Relaxed structures from a DFT study of SiBr3 adsorbed on Si-terminated NbSi2(10-12)

They can include metastable forms and reference structures, such as a clean host or a free molecule. Learned potentials proposed many of the starting structures, and made any amorphous part.

A slab (Br3Nb27Si61), relaxed in rev-vdW-DF2 with the first 45 atoms held:
91
Lattice="14.3393 0 0 -4.658 10.7008 0 0 0 25" pbc="T T F"
Si 10.837 1.617 6
Si 6.56 2.243 6.037
Si -0.275 5.184 6
Si 9.787 5.81 6.037
Si 2.952 8.751 6
Si -1.325 9.377 6.037
Si 13.782 0.504 6.487
Si 2.67 4.071 6.487
Si 5.897 7.638 6.487
Nb 8.364 0.541 6.881
Si 4.105 1.081 6.863
Nb 11.592 4.108 6.881
Si 7.332 4.648 6.863
Nb 0.479 7.674 6.881
Si 10.559 8.215 6.863
Nb 0.284 2.986 7.313
Nb 3.511 6.553 7.313
Nb 6.738 10.12 7.313
Nb 1.702 0.082 7.744
Nb 4.929 3.648 7.744
Nb 8.156 7.215 7.744
Si 9.119 3.031 7.763
Si -1.993 6.598 7.763
Si 1.234 10.165 7.763
Si 12.238 1.901 8.138
Si 1.126 5.468 8.138
Si 4.353 9.035 8.138
Si 6.803 2.023 8.588
Si 2.526 2.649 8.626
Si 10.03 5.59 8.588
Si 5.753 6.216 8.626
Si -1.082 9.157 8.588
Si 8.981 9.783 8.626
Si 9.748 0.911 9.076
Si -1.364 4.478 9.076
Si 1.863 8.045 9.076
Nb 4.331 0.947 9.47
Si 0.071 1.487 9.451
Nb 7.558 4.514 9.47
Si 3.298 5.054 9.451
Nb 10.785 8.081 9.47
Si 6.525 8.621 9.451
Nb 10.589 3.393 9.901
Nb -0.523 6.96 9.901
Nb 2.704 10.526 9.901
Nb 12.004 0.498 10.304
Si 5.087 3.422 10.329
Nb 0.894 4.055 10.311
Si 8.308 7.005 10.317
Nb 4.122 7.629 10.295
Si -2.793 10.559 10.316
Si 8.213 2.306 10.704
Si 11.456 5.849 10.744
Si 0.337 9.443 10.703
Si 2.731 2.428 11.234
Si 12.838 3.079 11.181
Si 1.725 6.634 11.171
Si 9.178 9.565 11.213
Si 4.942 10.201 11.169
Si 5.926 5.988 11.273
Si 5.702 1.34 11.708
Si 8.941 4.887 11.736
Si -2.161 8.457 11.719
Nb 0.315 1.385 12.032
Nb 3.528 4.948 12.03
Nb 6.744 8.542 12.01
Si 10.53 1.839 12.175
Si -0.627 5.45 12.201
Si 2.577 9.026 12.203
Nb 3.358 0.207 12.408
Nb 6.578 3.767 12.437
Nb 9.831 7.362 12.429
Nb 7.958 0.845 12.846
Nb 11.201 4.434 12.938
Si 4.349 7.358 12.929
Nb 0.114 8.036 12.851
Si 12.313 0.178 12.957
Si 1.181 3.797 12.953
Si 7.516 6.369 13.139
Si 4.15 2.641 13.219
Si -3.705 9.815 13.166
Si 8.957 3.112 13.469
Si 12.842 2.565 13.562
Si 1.707 6.168 13.568
Si -2.065 6.87 13.628
Si 4.902 9.705 13.576
Si 1.036 10.427 13.596
Si 10.25 7.1 14.895
Br 6.686 5.129 14.958
Br 10.576 4.887 15.718
Br 9.933 8.297 16.774

A slab (Br3Nb27Si61), relaxed in rev-vdW-DF2 with the first 45 atoms held:
91
Lattice="14.3393 0 0 -4.658 10.7008 0 0 0 25" pbc="T T F"
Si 10.837 1.617 6
Si 6.56 2.243 6.037
Si -0.275 5.184 6
Si 9.787 5.81 6.037
Si 2.952 8.751 6
Si -1.325 9.377 6.037
Si 13.782 0.504 6.487
Si 2.67 4.071 6.487
Si 5.897 7.638 6.487
Nb 8.364 0.541 6.881
Si 4.105 1.081 6.863
Nb 11.592 4.108 6.881
Si 7.332 4.648 6.863
Nb 0.479 7.674 6.881
Si 10.559 8.215 6.863
Nb 0.284 2.986 7.313
Nb 3.511 6.553 7.313
Nb 6.738 10.12 7.313
Nb 1.702 0.082 7.744
Nb 4.929 3.648 7.744
Nb 8.156 7.215 7.744
Si 9.119 3.031 7.763
Si -1.993 6.598 7.763
Si 1.234 10.165 7.763
Si 12.238 1.901 8.138
Si 1.126 5.468 8.138
Si 4.353 9.035 8.138
Si 6.803 2.023 8.588
Si 2.526 2.649 8.626
Si 10.03 5.59 8.588
Si 5.753 6.216 8.626
Si -1.082 9.157 8.588
Si 8.981 9.783 8.626
Si 9.748 0.911 9.076
Si -1.364 4.478 9.076
Si 1.863 8.045 9.076
Nb 4.331 0.947 9.47
Si 0.071 1.487 9.451
Nb 7.558 4.514 9.47
Si 3.298 5.054 9.451
Nb 10.785 8.081 9.47
Si 6.525 8.621 9.451
Nb 10.589 3.393 9.901
Nb -0.523 6.96 9.901
Nb 2.704 10.526 9.901
Nb 12.008 0.49 10.308
Si 5.109 3.435 10.345
Nb 0.884 4.064 10.303
Si 8.312 6.99 10.323
Nb 4.125 7.623 10.314
Si -2.806 10.552 10.326
Si 8.211 2.325 10.73
Si 11.441 5.871 10.707
Si 0.334 9.44 10.715
Si 2.696 2.409 11.182
Si 12.837 3.066 11.177
Si 1.716 6.633 11.184
Si 4.961 10.191 11.156
Si 5.954 5.978 11.262
Si 9.185 9.563 11.259
Si 5.707 1.352 11.718
Si 8.923 4.892 11.706
Si -2.18 8.458 11.713
Nb 0.305 1.38 12.037
Nb 3.513 4.941 12.028
Nb 6.769 8.507 12.039
Si 10.482 1.878 12.193
Si -0.654 5.461 12.21
Si 2.585 8.998 12.204
Nb 3.355 0.21 12.422
Nb 9.811 7.335 12.413
Nb 6.569 3.775 12.519
Si 12.275 0.228 12.945
Nb 7.987 0.862 12.871
Si 1.158 3.772 12.937
Nb 11.192 4.45 12.859
Nb 0.077 8.001 12.863
Si 4.374 7.312 12.962
Si 4.056 2.655 13.172
Si 7.442 6.228 13.21
Si -3.679 9.766 13.217
Si 4.925 9.681 13.53
Si 1.017 10.372 13.532
Si 12.825 2.614 13.576
Si 8.988 3.27 13.575
Si 1.662 6.132 13.584
Si -2.197 6.861 13.606
Si 7.527 1.32 15.367
Br 6.008 3.225 15.382
Br 1.754 10.558 16.737
Br 9.146 2.094 16.781

A slab (Br3Nb27Si61), relaxed in rev-vdW-DF2 with the first 45 atoms held:
91
Lattice="14.3393 0 0 -4.658 10.7008 0 0 0 25" pbc="T T F"
Si 10.837 1.617 6
Si 6.56 2.243 6.037
Si -0.275 5.184 6
Si 9.787 5.81 6.037
Si 2.952 8.751 6
Si -1.325 9.377 6.037
Si 13.782 0.504 6.487
Si 2.67 4.071 6.487
Si 5.897 7.638 6.487
Nb 8.364 0.541 6.881
Si 4.105 1.081 6.863
Nb 11.592 4.108 6.881
Si 7.332 4.648 6.863
Nb 0.479 7.674 6.881
Si 10.559 8.215 6.863
Nb 0.284 2.986 7.313
Nb 3.511 6.553 7.313
Nb 6.738 10.12 7.313
Nb 1.702 0.082 7.744
Nb 4.929 3.648 7.744
Nb 8.156 7.215 7.744
Si 9.119 3.031 7.763
Si -1.993 6.598 7.763
Si 1.234 10.165 7.763
Si 12.238 1.901 8.138
Si 1.126 5.468 8.138
Si 4.353 9.035 8.138
Si 6.803 2.023 8.588
Si 2.526 2.649 8.626
Si 10.03 5.59 8.588
Si 5.753 6.216 8.626
Si -1.082 9.157 8.588
Si 8.981 9.783 8.626
Si 9.748 0.911 9.076
Si -1.364 4.478 9.076
Si 1.863 8.045 9.076
Nb 4.331 0.947 9.47
Si 0.071 1.487 9.451
Nb 7.558 4.514 9.47
Si 3.298 5.054 9.451
Nb 10.785 8.081 9.47
Si 6.525 8.621 9.451
Nb 10.589 3.393 9.901
Nb -0.523 6.96 9.901
Nb 2.704 10.526 9.901
Nb 12.013 0.488 10.308
Si 5.077 3.424 10.32
Nb 0.892 4.054 10.302
Si 8.303 6.998 10.324
Nb 4.117 7.625 10.31
Si -2.791 10.57 10.315
Si 8.223 2.293 10.714
Si 11.457 5.875 10.723
Si 0.327 9.434 10.714
Si 12.831 3.059 11.16
Si 5.958 6.002 11.221
Si 1.722 6.631 11.179
Si 4.946 10.195 11.188
Si 2.73 2.433 11.251
Si 9.199 9.56 11.281
Si 5.7 1.333 11.716
Si 8.947 4.9 11.709
Si -2.222 8.48 11.766
Nb 0.307 1.391 12.026
Nb 3.541 4.95 12.034
Nb 6.758 8.523 12.027
Si 10.467 1.889 12.212
Si -0.635 5.439 12.165
Si 2.575 9.013 12.214
Nb 3.356 0.207 12.41
Nb 6.558 3.793 12.415
Nb 9.803 7.316 12.435
Nb 7.953 0.837 12.85
Si 1.175 3.789 12.938
Nb 11.211 4.435 12.889
Nb 0.062 8.001 12.86
Si 12.263 0.213 12.953
Si 4.401 7.335 12.956
Si 4.19 2.64 13.216
Si 7.362 6.232 13.227
Si -3.697 9.899 13.285
Si 12.864 2.599 13.547
Si 8.821 3.176 13.53
Si 1.693 6.163 13.581
Si -2.163 6.795 13.587
Si 4.89 9.679 13.586
Si 1.022 10.407 13.586
Si 9.763 8.226 14.845
Br 9.952 4.188 15.343
Br 8.05 9.043 16.101
Br -2.974 7.912 16.456

A slab (Br3Nb27Si61), relaxed in rev-vdW-DF2 with the first 45 atoms held:
91
Lattice="14.3393 0 0 -4.658 10.7008 0 0 0 25" pbc="T T F"
Si 10.837 1.617 6
Si 6.56 2.243 6.037
Si -0.275 5.184 6
Si 9.787 5.81 6.037
Si 2.952 8.751 6
Si -1.325 9.377 6.037
Si 13.782 0.504 6.487
Si 2.67 4.071 6.487
Si 5.897 7.638 6.487
Nb 8.364 0.541 6.881
Si 4.105 1.081 6.863
Nb 11.592 4.108 6.881
Si 7.332 4.648 6.863
Nb 0.479 7.674 6.881
Si 10.559 8.215 6.863
Nb 0.284 2.986 7.313
Nb 3.511 6.553 7.313
Nb 6.738 10.12 7.313
Nb 1.702 0.082 7.744
Nb 4.929 3.648 7.744
Nb 8.156 7.215 7.744
Si 9.119 3.031 7.763
Si -1.993 6.598 7.763
Si 1.234 10.165 7.763
Si 12.238 1.901 8.138
Si 1.126 5.468 8.138
Si 4.353 9.035 8.138
Si 6.803 2.023 8.588
Si 2.526 2.649 8.626
Si 10.03 5.59 8.588
Si 5.753 6.216 8.626
Si -1.082 9.157 8.588
Si 8.981 9.783 8.626
Si 9.748 0.911 9.076
Si -1.364 4.478 9.076
Si 1.863 8.045 9.076
Nb 4.331 0.947 9.47
Si 0.071 1.487 9.451
Nb 7.558 4.514 9.47
Si 3.298 5.054 9.451
Nb 10.785 8.081 9.47
Si 6.525 8.621 9.451
Nb 10.589 3.393 9.901
Nb -0.523 6.96 9.901
Nb 2.704 10.526 9.901
Nb 12.002 0.491 10.31
Si 5.094 3.435 10.315
Nb 0.901 4.055 10.308
Si 8.305 6.991 10.32
Nb 4.119 7.621 10.302
Si -2.808 10.565 10.325
Si 8.213 2.3 10.714
Si 11.45 5.86 10.713
Si 0.344 9.442 10.724
Si 12.831 3.062 11.188
Si 1.719 6.625 11.16
Si 9.185 9.568 11.22
Si 4.95 10.197 11.179
Si 2.743 2.426 11.281
Si 5.957 5.999 11.251
Si 8.928 4.899 11.715
Si -2.165 8.467 11.71
Si 5.664 1.345 11.764
Nb 0.303 1.389 12.027
Nb 3.533 4.956 12.027
Nb 6.768 8.517 12.034
Si 10.461 1.879 12.214
Si -0.645 5.457 12.212
Si 2.592 9.006 12.166
Nb 3.348 0.184 12.439
Nb 6.583 3.773 12.409
Nb 9.786 7.359 12.415
Nb 7.948 0.867 12.86
Nb 11.18 4.403 12.851
Si 4.401 7.356 12.937
Nb 0.1 8.002 12.89
Si 12.286 0.201 12.955
Si 1.147 3.781 12.952
Si 7.418 6.206 13.214
Si -3.752 9.799 13.226
Si 4.193 2.764 13.283
Si 1.752 6.165 13.547
Si -2.291 6.743 13.53
Si 12.776 2.546 13.585
Si 8.908 3.273 13.586
Si 4.921 9.73 13.58
Si 1.065 10.365 13.587
Si 3.312 1.097 14.85
Br -1.16 7.755 15.343
Br 1.605 1.939 16.098
Br 4.91 0.786 16.462

A slab (Br3Nb27Si61), relaxed in rev-vdW-DF2 with the first 45 atoms held:
91
Lattice="14.3393 0 0 -4.658 10.7008 0 0 0 25" pbc="T T F"
Si 10.837 1.617 6
Si 6.56 2.243 6.037
Si -0.275 5.184 6
Si 9.787 5.81 6.037
Si 2.952 8.751 6
Si -1.325 9.377 6.037
Si 13.782 0.504 6.487
Si 2.67 4.071 6.487
Si 5.897 7.638 6.487
Nb 8.364 0.541 6.881
Si 4.105 1.081 6.863
Nb 11.592 4.108 6.881
Si 7.332 4.648 6.863
Nb 0.479 7.674 6.881
Si 10.559 8.215 6.863
Nb 0.284 2.986 7.313
Nb 3.511 6.553 7.313
Nb 6.738 10.12 7.313
Nb 1.702 0.082 7.744
Nb 4.929 3.648 7.744
Nb 8.156 7.215 7.744
Si 9.119 3.031 7.763
Si -1.993 6.598 7.763
Si 1.234 10.165 7.763
Si 12.238 1.901 8.138
Si 1.126 5.468 8.138
Si 4.353 9.035 8.138
Si 6.803 2.023 8.588
Si 2.526 2.649 8.626
Si 10.03 5.59 8.588
Si 5.753 6.216 8.626
Si -1.082 9.157 8.588
Si 8.981 9.783 8.626
Si 9.748 0.911 9.076
Si -1.364 4.478 9.076
Si 1.863 8.045 9.076
Nb 4.331 0.947 9.47
Si 0.071 1.487 9.451
Nb 7.558 4.514 9.47
Si 3.298 5.054 9.451
Nb 10.785 8.081 9.47
Si 6.525 8.621 9.451
Nb 10.589 3.393 9.901
Nb -0.523 6.96 9.901
Nb 2.704 10.526 9.901
Nb 11.996 0.498 10.303
Si 5.086 3.423 10.323
Nb 0.897 4.056 10.314
Si 8.306 6.985 10.326
Nb 4.123 7.623 10.308
Si -2.776 10.57 10.345
Si 8.214 2.304 10.707
Si 11.447 5.872 10.715
Si 0.326 9.459 10.731
Si 12.828 3.066 11.184
Si 1.733 6.623 11.156
Si 9.15 9.543 11.181
Si 4.952 10.201 11.177
Si 2.727 2.412 11.262
Si 5.958 5.997 11.258
Si 5.696 1.325 11.706
Si 8.933 4.891 11.713
Si -2.178 8.486 11.717
Nb 0.287 1.374 12.028
Nb 3.542 4.941 12.04
Nb 6.76 8.514 12.037
Si 10.459 1.894 12.21
Si -0.642 5.431 12.205
Si 2.597 9.012 12.193
Nb 6.584 3.769 12.413
Nb 9.809 7.344 12.422
Nb 3.342 0.208 12.519
Si 12.273 0.204 12.936
Nb 7.965 0.883 12.858
Nb 11.189 4.434 12.864
Si 4.391 7.362 12.945
Nb 0.102 7.997 12.872
Si 1.148 3.747 12.961
Si 4.215 2.661 13.21
Si 7.432 6.199 13.217
Si -3.828 9.789 13.171
Si 1.701 6.119 13.531
Si -2.21 6.805 13.531
Si 12.774 2.563 13.583
Si 8.915 3.294 13.605
Si 4.939 9.748 13.576
Si 1.103 10.404 13.575
Si -0.358 8.456 15.368
Br -1.877 10.366 15.38
Br -1.47 6.999 16.746
Br 1.261 9.24 16.778
